Relaxed structures: Im-3m Li(110) on Cmmm Ta5B6(111)

12 cells of Li(110) on 2 of Ta5B6(111), with [1-11] along [10-1]; the film is strained by +0.8% and −0.1% in the plane and −0.1% along its normal. The learned potential PET-MAD placed the film on the substrate, for up to three pairs of terminations. DFT then relaxed up to 6 Å on each side of the interface, with the rest of the substrate held and the rest of the film rigid, and the same atoms of each slab alone.

The interface (B72Li60Ta60), relaxed in r2SCAN+rVV10:
192
Lattice="9.0835 0 0 -1.0855 11.3575 0 0 0 38.4" pbc="T T F"
B 0.613 10.857 7.351
B 5.155 10.857 7.351
B 0.614 9.178 7.52
B 5.156 9.178 7.52
Ta 2.855 10.024 7.516
Ta 7.397 10.024 7.516
B 2.883 3.776 8.024
B 7.425 3.776 8.024
B 0.6 0.664 8.103
B 5.141 0.664 8.103
Ta 0.605 3.143 8.073
Ta 5.147 3.143 8.073
Ta 2.882 1.339 8.255
Ta 7.424 1.339 8.255
B -0.486 8.172 8.467
B 4.056 8.172 8.467
Ta 1.79 7.553 8.747
Ta 6.331 7.553 8.747
B 1.803 5.027 8.794
B 6.345 5.027 8.794
Ta -0.476 5.709 8.919
Ta 4.066 5.709 8.919
B 2.973 11.12 9.529
B 7.515 11.12 9.529
B 2.975 9.333 9.703
B 7.517 9.333 9.703
Ta 0.682 10.229 9.657
Ta 5.224 10.229 9.657
B 0.701 4.08 10.206
B 5.243 4.08 10.206
Ta 2.971 3.351 10.31
Ta 7.513 3.351 10.31
Ta 0.695 1.561 10.448
Ta 5.237 1.561 10.448
B 2.96 0.836 10.53
B 7.501 0.836 10.53
B 1.875 8.48 10.894
B 6.417 8.48 10.894
Ta -0.39 7.758 10.96
Ta 4.152 7.758 10.96
Ta 1.881 5.956 11.138
Ta 6.423 5.956 11.138
B -0.389 5.232 11.216
B 4.152 5.232 11.216
B 0.781 11.34 11.769
B 5.323 11.34 11.769
B 0.783 9.562 11.946
B 5.324 9.562 11.946
Ta 3.052 10.45 11.85
Ta 7.594 10.45 11.85
Ta 0.785 3.576 12.529
Ta 5.327 3.576 12.529
B 3.059 4.317 12.467
B 7.601 4.317 12.467
Ta 3.056 1.781 12.709
Ta 7.598 1.781 12.709
B 0.786 1.066 12.781
B 5.327 1.066 12.781
Ta 1.971 7.991 13.226
Ta 6.513 7.991 13.226
B -0.3 8.706 13.154
B 4.242 8.706 13.154
Ta -0.3 6.195 13.406
Ta 4.242 6.195 13.406
B 1.971 5.469 13.479
B 6.513 5.469 13.479
B 4.242 0.211 14.007
B 8.784 0.211 14.007
Ta 0.886 10.678 14.096
Ta 5.427 10.678 14.096
B 3.156 9.787 14.186
B 7.698 9.787 14.186
B 0.886 4.529 14.713
B 5.427 4.529 14.713
Ta 3.156 3.803 14.786
Ta 7.698 3.803 14.786
B 3.157 1.288 15.037
B 7.699 1.288 15.037
Ta 0.89 2.007 14.962
Ta 5.432 2.007 14.96
B 2.074 8.936 15.408
B 6.618 8.935 15.408
Ta -0.195 8.215 15.477
Ta 4.348 8.216 15.475
B -0.194 5.691 15.74
B 4.346 5.69 15.733
Ta 2.076 6.418 15.66
Ta 6.624 6.418 15.659
B 2.071 0.442 16.275
B 6.614 0.441 16.273
B 5.526 10.012 16.447
Ta 3.268 10.905 16.357
Ta 7.811 10.905 16.361
B 0.983 10.013 16.45
B 3.255 4.763 16.987
B 7.798 4.76 16.994
Ta 0.994 4.034 17.077
Ta 5.532 4.036 17.067
Ta 3.26 2.243 17.204
Ta 7.802 2.241 17.202
B 0.98 1.524 17.302
B 5.521 1.52 17.291
Ta 2.179 8.436 17.725
Ta 6.72 8.434 17.727
B -0.102 9.154 17.671
B 4.44 9.156 17.665
Ta -0.092 6.652 17.927
Ta 4.445 6.66 17.901
B 2.176 5.927 18.006
B 6.718 5.923 18
B 4.454 0.675 18.568
B 8.996 0.676 18.577
Ta 1.083 11.126 18.568
Ta 5.625 11.125 18.566
B 3.367 10.241 18.751
B 7.908 10.242 18.761
Ta 3.345 4.266 19.285
Ta 7.88 4.26 19.29
B 5.614 4.991 19.341
B 1.081 4.989 19.358
B 3.349 1.756 19.487
B 7.888 1.753 19.492
Ta 1.083 2.457 19.487
Ta 5.625 2.455 19.455
B 2.261 9.366 19.891
B 6.8 9.361 19.898
Ta 0 8.662 19.977
Ta 4.54 8.657 19.973
Ta 6.798 6.892 20.148
B 0.007 6.213 20.237
B 4.544 6.23 20.169
Ta 2.271 6.899 20.161
Li 4.41 -0.001 20.642
Li 7.863 11.356 20.661
Li 1.023 11.208 21.448
Li 5.43 4.518 21.483
Li 1.367 4.568 21.503
Li 5.584 11.169 21.453
Li 3.439 2.444 21.591
Li 7.737 2.422 21.615
Li 7.966 5.129 22.054
Li 6.851 8.937 22.123
Li 2.406 9.063 22.122
Li 4.463 6.896 22.286
Li 0.154 7.183 22.352
Li 0.979 2.095 22.922
Li 5.326 1.364 23.444
Li -0.129 9.543 23.756
Li 4.528 9.643 23.834
Li 3.585 4.115 23.932
Li 6.62 6.715 23.964
Li 2.32 6.91 24
Li 8.172 0.488 24.056
Li 6.738 3.705 24.082
Li 2.807 0.415 24.153
Li 0.53 4.421 24.252
Li -0.034 2.398 26.391
Li 2.994 2.398 26.391
Li 6.022 2.398 26.391
Li 1.966 5.237 26.391
Li 4.994 5.237 26.391
Li 8.022 5.237 26.391
Li 0.938 8.077 26.391
Li 3.966 8.077 26.391
Li 6.993 8.077 26.391
Li -0.091 10.916 26.391
Li 2.937 10.916 26.391
Li 5.965 10.916 26.391
Li 2 0.981 28.805
Li 5.027 0.981 28.805
Li 8.055 0.981 28.805
Li 0.971 3.821 28.805
Li 3.999 3.821 28.805
Li 7.027 3.821 28.805
Li -0.057 6.66 28.805
Li 2.971 6.66 28.805
Li 5.999 6.66 28.805
Li 1.942 9.499 28.805
Li 4.97 9.499 28.805
Li 7.998 9.499 28.805
Li -0.042 2.415 31.166
Li 2.986 2.415 31.166
Li 6.013 2.415 31.166
Li 1.957 5.254 31.166
Li 4.985 5.254 31.166
Li 8.013 5.254 31.166
Li 0.929 8.093 31.166
Li 3.957 8.093 31.166
Li 6.985 8.093 31.166
Li -0.099 10.933 31.166
Li 2.929 10.933 31.166
Li 5.956 10.933 31.166

The strained slab of Im-3m Li(110) alone (Li60), relaxed in r2SCAN+rVV10:
60
Lattice="9.0835 0 0 -1.0855 11.3575 0 0 0 23.04" pbc="T T F"
Li -0.051 2.413 6.748
Li 2.976 2.413 6.748
Li 6.004 2.413 6.748
Li 1.948 5.253 6.748
Li 4.976 5.253 6.748
Li 8.004 5.253 6.748
Li 0.92 8.092 6.748
Li 3.947 8.092 6.748
Li 6.975 8.092 6.748
Li -0.109 10.931 6.748
Li 2.919 10.931 6.748
Li 5.947 10.931 6.748
Li 1.989 0.981 9.107
Li 5.017 0.981 9.107
Li 8.045 0.981 9.107
Li 0.961 3.82 9.107
Li 3.989 3.82 9.107
Li 7.016 3.82 9.107
Li -0.068 6.66 9.107
Li 2.96 6.66 9.107
Li 5.988 6.66 9.107
Li 1.932 9.499 9.107
Li 4.96 9.499 9.107
Li 7.988 9.499 9.107
Li -0.042 2.395 11.517
Li 2.986 2.395 11.517
Li 6.014 2.395 11.517
Li 1.958 5.235 11.517
Li 4.986 5.235 11.517
Li 8.014 5.235 11.517
Li 0.93 8.074 11.517
Li 3.957 8.074 11.517
Li 6.985 8.074 11.517
Li -0.099 10.913 11.517
Li 2.929 10.913 11.517
Li 5.957 10.913 11.517
Li 1.991 0.979 13.932
Li 5.019 0.979 13.932
Li 8.047 0.979 13.932
Li 0.963 3.818 13.932
Li 3.991 3.818 13.932
Li 7.019 3.818 13.932
Li -0.065 6.657 13.932
Li 2.963 6.657 13.932
Li 5.99 6.657 13.932
Li 1.934 9.497 13.932
Li 4.962 9.497 13.932
Li 7.99 9.497 13.932
Li -0.05 2.412 16.292
Li 2.978 2.412 16.292
Li 6.005 2.412 16.292
Li 1.949 5.251 16.292
Li 4.977 5.251 16.292
Li 8.005 5.251 16.292
Li 0.921 8.091 16.292
Li 3.949 8.091 16.292
Li 6.977 8.091 16.292
Li -0.107 10.93 16.292
Li 2.92 10.93 16.292
Li 5.948 10.93 16.292

The interface (B72Li60Ta60), relaxed in r2SCAN+rVV10:
192
Lattice="9.0835 0 0 -1.0855 11.3575 0 0 0 38.4" pbc="T T F"
B -0.469 8.187 7.285
B 4.073 8.187 7.285
Ta 1.792 7.526 7.364
Ta 6.334 7.526 7.364
Ta -0.47 5.766 7.539
Ta 4.072 5.766 7.539
B 1.801 5.121 7.602
B 6.343 5.121 7.602
B 2.971 9.387 8.009
B 7.513 9.387 8.009
B 3.016 11.101 8.137
B 7.558 11.101 8.137
Ta 0.692 10.176 8.263
Ta 5.233 10.176 8.263
B 0.719 4.026 8.596
B 5.261 4.026 8.596
B 2.966 0.869 8.885
B 7.508 0.869 8.885
Ta 2.984 3.39 8.852
Ta 7.526 3.39 8.852
Ta 0.704 1.544 9.038
Ta 5.246 1.544 9.038
B 1.891 8.47 9.489
B 6.433 8.47 9.489
Ta -0.391 7.751 9.582
Ta 4.151 7.751 9.582
B -0.385 5.242 9.804
B 4.157 5.242 9.804
Ta 1.882 5.98 9.761
Ta 6.423 5.98 9.761
B 0.805 11.35 10.315
B 5.347 11.35 10.315
Ta 3.053 10.442 10.421
Ta 7.595 10.442 10.421
B 0.79 9.568 10.502
B 5.332 9.568 10.502
B 3.068 4.303 11.011
B 7.61 4.303 11.011
Ta 0.8 3.578 11.076
Ta 5.341 3.578 11.076
Ta 3.07 1.777 11.249
Ta 7.612 1.777 11.249
B 0.792 1.056 11.328
B 5.334 1.056 11.328
B -0.302 8.716 11.732
B 4.24 8.716 11.732
Ta 1.968 7.993 11.808
Ta 6.51 7.993 11.808
Ta -0.302 6.186 11.986
Ta 4.24 6.186 11.986
B 1.972 5.452 12.057
B 6.513 5.452 12.057
B 4.242 0.211 12.567
B 8.784 0.211 12.567
B 3.156 9.787 12.746
B 7.698 9.787 12.746
Ta 0.886 10.678 12.657
Ta 5.427 10.678 12.657
Ta 3.156 3.803 13.347
Ta 7.698 3.803 13.347
B 0.886 4.529 13.274
B 5.427 4.529 13.274
Ta 0.885 2.007 13.527
Ta 5.427 2.007 13.527
B 3.156 1.292 13.599
B 7.698 1.292 13.599
Ta -0.2 8.217 14.044
Ta 4.342 8.217 14.044
B 2.071 8.932 13.972
B 6.613 8.932 13.972
Ta 2.071 6.422 14.224
Ta 6.613 6.422 14.224
B -0.2 5.696 14.297
B 4.342 5.696 14.297
B 2.071 0.438 14.825
B 6.613 0.438 14.825
Ta 3.261 10.902 14.906
Ta 7.8 10.902 14.905
B 0.985 10.01 15
B 5.524 10.012 15.006
B 3.262 4.766 15.53
B 7.803 4.767 15.518
Ta 0.999 4.034 15.592
Ta 5.535 4.032 15.594
B 0.991 1.513 15.829
B 5.534 1.511 15.839
Ta 3.269 2.234 15.766
Ta 7.804 2.234 15.762
B -0.104 9.162 16.246
Ta 2.168 8.446 16.321
Ta 6.711 8.446 16.319
B 4.438 9.156 16.263
Ta -0.097 6.638 16.503
Ta 4.448 6.639 16.513
B 2.171 5.926 16.584
B 6.711 5.921 16.574
B 4.444 0.656 17.09
B 8.984 0.663 17.073
Ta 1.105 11.134 17.14
Ta 5.644 11.126 17.171
B 3.354 10.225 17.27
B 7.891 10.228 17.255
Ta 7.907 4.242 17.825
B 1.091 4.985 17.789
B 5.63 4.973 17.788
Ta 3.368 4.251 17.854
Ta 1.089 2.486 17.982
Ta 5.633 2.469 18.009
B 3.353 1.754 18.083
B 7.891 1.751 18.08
Ta -0.002 8.69 18.535
Ta 4.536 8.673 18.569
B 2.272 9.371 18.63
B 6.815 9.364 18.632
Ta 6.8 6.838 18.74
Ta 2.255 6.846 18.762
B -0.015 6.146 18.921
B 4.531 6.16 18.96
Ta 4.521 0.034 19.332
Ta 9.072 0.043 19.297
B 2.273 0.881 19.396
B 6.827 0.875 19.426
B 1.165 10.499 19.424
B 5.74 10.475 19.527
B 7.99 5.107 19.971
Ta 5.725 4.445 20.067
Ta 1.169 4.453 20.085
B 3.457 5.112 20.057
B 1.181 2.012 20.241
Ta 3.446 2.679 20.237
Ta 8.004 2.706 20.226
B 5.728 1.987 20.313
Li 7.082 9.059 20.83
Li 2.013 9.036 20.852
Li -0.199 6.989 20.954
Li 4.84 6.891 21.069
Li 2.011 0.149 21.463
Li 4.478 9.551 21.528
Li 7.178 0.361 21.564
Li 2.352 6.47 21.751
Li 4.52 0.866 22.142
Li 7.914 4.915 22.247
Li 1.04 2.629 22.289
Li 5.993 2.904 22.294
Li 3.556 4.344 22.42
Li 6.622 7.827 23.664
Li -0.842 10.795 23.733
Li 0.543 7.972 23.8
Li 8.155 2.315 24.045
Li 1.105 5.019 23.984
Li 5.587 5.073 23.988
Li 3.633 7.681 24.042
Li 2.376 10.438 24.015
Li 2.675 2.031 24.147
Li 5.327 10.578 24.185
Li 5.386 1.986 24.539
Li 1.465 0.653 26.462
Li 4.493 0.653 26.462
Li 7.521 0.653 26.462
Li 0.437 3.492 26.462
Li 3.465 3.492 26.462
Li 6.493 3.492 26.462
Li -0.591 6.332 26.462
Li 2.437 6.332 26.462
Li 5.464 6.332 26.462
Li 1.408 9.171 26.462
Li 4.436 9.171 26.462
Li 7.464 9.171 26.462
Li 2.47 2.075 28.877
Li 5.498 2.075 28.877
Li 8.526 2.075 28.877
Li 1.442 4.915 28.877
Li 4.47 4.915 28.877
Li 7.497 4.915 28.877
Li 0.413 7.754 28.877
Li 3.441 7.754 28.877
Li 6.469 7.754 28.877
Li -0.615 10.594 28.877
Li 2.413 10.594 28.877
Li 5.441 10.594 28.877
Li 1.457 0.669 31.237
Li 4.484 0.669 31.237
Li 7.512 0.669 31.237
Li 0.428 3.509 31.237
Li 3.456 3.509 31.237
Li 6.484 3.509 31.237
Li -0.6 6.348 31.237
Li 2.428 6.348 31.237
Li 5.456 6.348 31.237
Li 1.399 9.187 31.237
Li 4.427 9.187 31.237
Li 7.455 9.187 31.237

The interface (B72Li60Ta60), relaxed in r2SCAN+rVV10:
192
Lattice="9.0835 0 0 -1.0855 11.3575 0 0 0 38.4" pbc="T T F"
B 2.882 3.772 7.395
B 7.423 3.772 7.395
Ta 0.607 3.135 7.459
Ta 5.149 3.135 7.459
Ta 2.862 1.365 7.639
Ta 7.404 1.365 7.639
B 0.609 0.723 7.678
B 5.151 0.723 7.678
Ta 1.768 7.519 8.14
Ta 6.309 7.519 8.14
B -0.473 8.166 8.06
B 4.069 8.166 8.06
B 1.805 5.028 8.182
B 6.347 5.028 8.182
Ta -0.474 5.723 8.307
Ta 4.068 5.723 8.307
B 2.975 11.09 8.696
B 7.516 11.09 8.696
B 2.97 9.321 8.861
B 7.512 9.321 8.861
Ta 0.695 10.226 8.982
Ta 5.237 10.226 8.982
B 0.696 4.07 9.588
B 5.238 4.07 9.588
Ta 2.968 3.337 9.685
Ta 7.51 3.337 9.685
B 2.976 0.821 9.895
B 7.518 0.821 9.895
Ta 0.7 1.567 9.857
Ta 5.241 1.567 9.857
B 1.892 8.491 10.252
B 6.434 8.491 10.252
Ta -0.385 7.758 10.362
Ta 4.157 7.758 10.362
Ta 1.88 5.962 10.509
Ta 6.421 5.962 10.509
B -0.392 5.231 10.59
B 4.15 5.231 10.59
B 0.786 11.33 11.109
B 5.328 11.33 11.109
Ta 3.055 10.443 11.181
Ta 7.597 10.443 11.181
B 0.787 9.56 11.283
B 5.328 9.56 11.283
B 3.058 4.313 11.835
B 7.6 4.313 11.835
Ta 0.788 3.579 11.912
Ta 5.33 3.579 11.912
Ta 3.055 1.771 12.086
Ta 7.597 1.771 12.086
B 0.785 1.047 12.156
B 5.326 1.047 12.156
B -0.3 8.706 12.518
B 4.242 8.706 12.518
Ta 1.971 7.991 12.59
Ta 6.513 7.991 12.59
B 1.971 5.469 12.843
B 6.513 5.469 12.843
Ta -0.3 6.195 12.77
Ta 4.242 6.195 12.77
B 4.242 0.211 13.371
B 8.784 0.211 13.371
B 3.156 9.787 13.55
B 7.698 9.787 13.55
Ta 0.886 10.678 13.46
Ta 5.427 10.678 13.46
B 0.886 4.529 14.077
B 5.427 4.529 14.077
Ta 3.156 3.803 14.15
Ta 7.698 3.803 14.15
Ta 0.885 2.007 14.33
Ta 5.427 2.007 14.33
B 3.156 1.292 14.402
B 7.698 1.292 14.402
Ta -0.197 8.218 14.841
Ta 4.344 8.215 14.844
B 2.071 8.932 14.775
B 6.613 8.932 14.775
Ta 2.082 6.42 15.023
Ta 6.618 6.421 15.023
B -0.197 5.684 15.092
B 4.345 5.688 15.102
B 2.074 0.441 15.619
B 6.614 0.441 15.615
Ta 3.26 10.901 15.699
Ta 7.803 10.9 15.697
B 0.987 10.011 15.79
B 5.53 10.008 15.785
B 7.793 4.763 16.349
Ta 0.989 4.038 16.425
Ta 5.531 4.04 16.433
B 3.254 4.756 16.366
Ta 3.261 2.229 16.606
Ta 7.8 2.231 16.599
B 0.987 1.521 16.675
B 5.53 1.516 16.67
B -0.095 9.162 17.03
B 4.446 9.155 17.025
Ta 2.176 8.438 17.099
Ta 6.72 8.442 17.099
Ta -0.095 6.645 17.249
Ta 4.45 6.633 17.284
B 2.175 5.907 17.354
B 6.713 5.915 17.353
B 4.444 0.655 17.881
B 8.989 0.661 17.877
Ta 1.121 11.127 17.937
Ta 5.661 11.12 17.917
B 3.362 10.233 18.037
B 7.905 10.239 18.047
Ta 7.887 4.28 18.648
Ta 3.343 4.276 18.687
B 1.071 4.99 18.695
B 5.618 4.973 18.742
Ta 1.073 2.438 18.83
Ta 5.622 2.427 18.824
B 7.895 1.79 19.046
B 3.361 1.793 19.071
Ta -0.006 8.672 19.312
Ta 4.531 8.675 19.299
B 2.281 9.334 19.382
B 6.825 9.348 19.381
B 0.002 6.213 19.506
Ta 2.251 6.868 19.483
Ta 6.812 6.868 19.487
B 4.551 6.2 19.62
B 6.807 0.814 20.047
B 2.285 0.828 20.117
Ta -1.081 11.342 20.095
Ta 3.462 11.301 20.09
B 1.193 10.459 20.204
B 5.739 10.467 20.2
Li 0.802 4.611 20.843
Li 5.811 4.623 20.933
Li 7.713 2.564 21.127
Li 3.794 2.494 21.181
Li 2.253 8.806 21.526
Li 6.999 9.008 21.529
Li -0.229 6.819 21.634
Li 3.238 5.317 21.675
Li 4.861 7.3 21.714
Li 1.26 2.223 21.791
Li 6.702 0.055 22.161
Li 1.197 11.237 22.199
Li 8.331 4.062 23.736
Li 1.424 6.748 23.826
Li 7.043 6.813 23.812
Li 0.045 9.392 23.814
Li 3.387 9.96 23.816
Li 0.039 0.935 23.877
Li 5.131 4.306 23.904
Li 2.194 3.964 23.99
Li 3.431 1.344 24.055
Li 6.194 1.68 24.089
Li 6.246 9.658 24.236
Li 4.112 7.099 24.257
Li 1.293 2.627 26.395
Li 4.321 2.627 26.395
Li 7.349 2.627 26.395
Li 0.265 5.467 26.395
Li 3.293 5.467 26.395
Li 6.321 5.467 26.395
Li -0.763 8.306 26.395
Li 2.265 8.306 26.395
Li 5.292 8.306 26.395
Li 1.236 11.145 26.395
Li 4.264 11.145 26.395
Li 7.292 11.145 26.395
Li 0.299 1.211 28.81
Li 3.326 1.211 28.81
Li 6.354 1.211 28.81
Li 2.298 4.05 28.81
Li 5.326 4.05 28.81
Li 8.354 4.05 28.81
Li 1.27 6.889 28.81
Li 4.298 6.889 28.81
Li 7.325 6.889 28.81
Li 0.242 9.729 28.81
Li 3.269 9.729 28.81
Li 6.297 9.729 28.81
Li 1.285 2.644 31.17
Li 4.312 2.644 31.17
Li 7.34 2.644 31.17
Li 0.256 5.483 31.17
Li 3.284 5.483 31.17
Li 6.312 5.483 31.17
Li -0.772 8.323 31.17
Li 2.256 8.323 31.17
Li 5.284 8.323 31.17
Li 1.228 11.162 31.17
Li 4.255 11.162 31.17
Li 7.283 11.162 31.17
